Relaxed point defects in Al16P8I13Br11 (P1)

Each is one defect in a periodic cell, named by the atoms that it adds and removes. Nearby atoms may have rearranged, and its site needn't be the most stable one. Unless it was free, the lattice is the bulk crystal's, which may come from another functional.

Te in place of one I atom (Al16Br11I12P8Te, charge -1), relaxed in r2SCAN+rVV10:
48
Lattice="-0.0054 0.0022 11.1948 11.2969 0.0015 -0.0051 0.0015 11.3068 0.0025" pbc="T T T"
Al 8.26 5.662 0.004
Al 5.757 8.378 0.093
Al 8.552 11.199 0.077
P 9.864 1.378 1.398
P 7.044 4.233 1.419
P 4.26 7.062 1.398
P 1.412 9.894 1.401
I 4.25 1.406 1.51
I 1.405 4.243 1.5
I 9.916 7.047 1.529
Te 7.038 9.913 1.647
Al 8.495 2.822 2.789
Al 5.617 5.637 2.818
Al 2.829 8.45 2.766
Al 11.271 11.283 2.795
Br 9.884 4.213 3.953
Br 4.216 4.288 4.006
Br 1.465 7.086 3.985
Br 9.983 9.89 4.045
Br 4.119 9.789 4.075
I 1.439 1.457 4.167
I 7.066 1.466 4.327
I 7.092 7.023 4.267
I 1.408 4.306 6.967
I 1.426 9.843 6.979
Br 9.903 1.386 7.162
Br 4.206 1.49 7.167
Br 6.995 4.302 7.172
Br 4.301 7.041 7.156
Br 9.799 7.107 7.174
Br 7.144 9.834 7.173
Al 11.259 0.006 8.36
Al 2.836 2.829 8.4
Al 5.654 5.681 8.377
Al 8.478 8.476 8.432
I 7.078 1.447 9.605
I 9.888 4.26 9.649
I 1.426 7.088 9.64
I 4.248 9.9 9.632
P 1.396 1.403 9.754
P 4.248 4.257 9.762
P 7.038 7.071 9.784
P 9.879 9.922 9.775
Al 11.27 2.6 11.185
Al 5.668 3.006 11.154
Al 3.033 5.668 11.184
Al 11.282 8.688 11.174
Al 2.641 11.29 11.16

Te in place of one I atom (Al16Br11I12P8Te, charge +1, atomic moments summing to 1.2 μB), loosely relaxed in r2SCAN+rVV10:
48
Lattice="-0.0054 0.0022 11.1948 11.2969 0.0015 -0.0051 0.0015 11.3068 0.0025" pbc="T T T"
Al 3.006 5.653 -0.001
Al 8.295 5.662 0.005
Al 5.609 8.251 0.014
Al 2.599 11.299 0.009
P 9.911 1.42 1.348
P 7.046 4.241 1.408
I 4.261 1.424 1.523
P 4.228 7.026 1.462
P 1.375 9.891 1.45
I 7.081 9.906 1.5
I 1.398 4.251 1.558
I 9.908 7.063 1.574
Al 8.498 2.822 2.697
Al 11.282 0.045 2.8
Al 2.81 8.468 2.815
Al 5.655 5.626 2.861
Br 4.182 9.823 4.027
Br 4.425 4.139 4.085
Br 1.452 7.134 4.06
Br 9.737 10.185 4.082
I 1.463 1.473 4.191
Br 9.7 4.056 4.167
I 7.1 7.108 4.237
Te 7.144 1.181 4.345
I 1.455 4.312 6.948
I 1.429 9.84 6.951
Br 9.777 7.129 7.147
Br 9.892 1.411 7.176
Br 4.243 1.451 7.18
Br 7.015 4.299 7.168
Br 4.32 7.069 7.157
Br 7.095 9.849 7.196
Al 11.282 0.009 8.332
Al 2.862 2.822 8.372
Al 5.642 5.674 8.358
Al 8.462 8.484 8.406
I 7.062 1.445 9.593
I 9.91 4.305 9.623
I 1.429 7.094 9.643
P 1.413 1.411 9.742
I 4.245 9.915 9.68
P 4.237 4.269 9.758
P 7.046 7.067 9.793
P 9.9 9.902 9.753
Al 8.665 0.025 11.121
Al 0.019 2.67 11.142
Al 5.65 3.035 11.148
Al -0.005 8.667 11.191

Te in place of one I atom (Al16Br11I12P8Te, charge +3), loosely relaxed in r2SCAN+rVV10:
48
Lattice="-0.0054 0.0022 11.1948 11.2969 0.0015 -0.0051 0.0015 11.3068 0.0025" pbc="T T T"
P 9.918 1.247 1.203
P 7.027 4.141 1.293
P 4.238 6.935 1.414
P 1.368 9.81 1.433
I 4.218 1.321 1.538
I 1.372 4.169 1.542
I 7.022 9.847 1.463
I 9.89 6.963 1.575
Te 8.097 2.255 2.582
Al 5.569 5.445 2.748
Al 2.802 8.388 2.8
Al 11.249 11.219 2.819
Br 1.501 6.984 4.018
Br 4.184 9.744 3.991
Br 9.651 10.089 3.986
Br 4.516 4.004 4.118
I 1.319 1.462 4.18
I 6.941 7.183 4.233
Br 9.939 4.458 4.678
Al 8.414 5.681 5.73
I 1.492 4.261 6.949
I 1.388 9.725 6.869
Br 9.75 7.156 7.019
Br 4.266 1.393 7.11
Br 7.015 4.265 7.052
Br 4.306 6.982 7.091
Br 7.039 9.768 7.117
Br 9.836 1.298 7.151
Al 2.839 2.69 8.315
Al 11.272 11.23 8.255
Al 5.515 5.654 8.434
Al 8.329 8.512 8.464
I 7.036 1.356 9.53
I 9.924 4.224 9.56
I 1.44 7.012 9.62
I 4.221 9.813 9.623
P 1.398 1.288 9.7
P 4.205 4.138 9.728
P 9.916 9.772 9.695
P 7.039 6.951 9.77
Al 8.617 11.18 11.027
Al 0.055 2.597 11.094
Al 5.588 2.859 11.116
Al 2.98 5.547 11.169
Al 8.366 5.577 11.16
Al 5.604 8.209 11.173
Al 0.005 8.573 11.182
Al 2.596 11.21 11.182

Te in place of one I atom (Al16Br11I12P8Te, atomic moments summing to 0.6 μB), relaxed in r2SCAN+rVV10:
48
Lattice="-0.0054 0.0022 11.1948 11.2969 0.0015 -0.0051 0.0015 11.3068 0.0025" pbc="T T T"
Al 5.697 8.321 0.08
Al 8.616 11.227 0.083
P 9.888 1.408 1.403
P 7.055 4.235 1.413
P 4.217 7.038 1.4
P 1.406 9.888 1.394
I 4.287 1.365 1.514
I 1.417 4.225 1.518
I 9.899 7.076 1.505
Te 7.001 9.915 1.726
Al 8.505 2.842 2.792
Al 5.606 5.629 2.784
Al 2.797 8.442 2.77
Al 11.284 11.296 2.782
Br 9.845 4.254 3.977
Br 1.434 7.103 4.005
Br 4.12 9.794 4.044
Br 9.91 9.91 3.971
Br 4.276 4.304 4.057
I 7.085 7.158 4.142
I 1.439 1.449 4.177
I 7.06 1.451 4.293
I 1.432 4.293 6.949
I 1.409 9.838 6.983
Br 4.329 7.046 7.132
Br 9.897 1.392 7.161
Br 4.238 1.46 7.176
Br 7.015 4.319 7.162
Br 9.776 7.115 7.154
Br 7.135 9.846 7.161
Al 11.253 0.022 8.361
Al 2.855 2.814 8.377
Al 5.654 5.679 8.369
Al 8.466 8.486 8.414
I 7.083 1.399 9.642
I 9.902 4.262 9.626
I 1.433 7.07 9.609
I 4.273 9.896 9.647
P 1.409 1.407 9.749
P 4.252 4.245 9.753
P 7.041 7.077 9.789
P 9.878 9.915 9.776
Al 0.013 8.676 11.145
Al 11.286 2.616 11.167
Al 5.673 3.013 11.154
Al 3.011 5.642 11.165
Al 8.267 5.647 11.172
Al 2.631 11.287 11.158

Te in place of one I atom (Al16Br11I12P8Te, charge +2, atomic moments summing to 0.5 μB), loosely relaxed in r2SCAN+rVV10:
48
Lattice="-0.0054 0.0022 11.1948 11.2969 0.0015 -0.0051 0.0015 11.3068 0.0025" pbc="T T T"
Al 5.649 2.946 0.017
Al 8.266 5.606 0.011
P 10.097 1.075 1.215
P 6.944 4.299 1.397
P 4.18 7.007 1.377
P 1.418 9.792 1.388
I 1.375 4.154 1.534
I 7.032 9.837 1.472
I 4.231 1.339 1.556
I 9.873 6.984 1.56
Te 8.206 2.129 2.449
Al 5.472 5.543 2.724
Al 2.783 8.392 2.769
Al 0.042 11.122 2.839
Br 1.477 7.001 4.005
Br 4.156 9.735 3.999
Br 9.808 9.897 3.992
Br 4.34 4.176 4.117
I 1.344 1.428 4.198
I 6.908 7.224 4.256
Br 9.85 4.411 4.621
Al 8.365 5.663 5.691
I 1.396 9.711 6.884
I 1.442 4.236 6.966
Br 6.975 4.262 7.04
Br 9.726 7.104 7.004
Br 4.31 1.44 7.084
Br 4.277 6.981 7.11
Br 7.068 9.812 7.091
Br 9.853 1.292 7.158
Al 2.868 2.706 8.31
Al 11.284 11.224 8.27
Al 5.504 5.66 8.45
Al 8.333 8.517 8.429
I 7.06 1.387 9.615
I 1.407 6.996 9.604
I 4.247 9.844 9.589
P 1.441 1.29 9.673
P 4.218 4.134 9.748
I 9.868 4.192 9.656
P 7.032 6.985 9.739
P 9.912 9.755 9.674
Al 0.076 2.529 11.105
Al 8.667 11.174 11.061
Al 2.97 5.554 11.161
Al 5.604 8.23 11.157
Al -0.003 8.574 11.174
Al 2.634 11.23 11.172
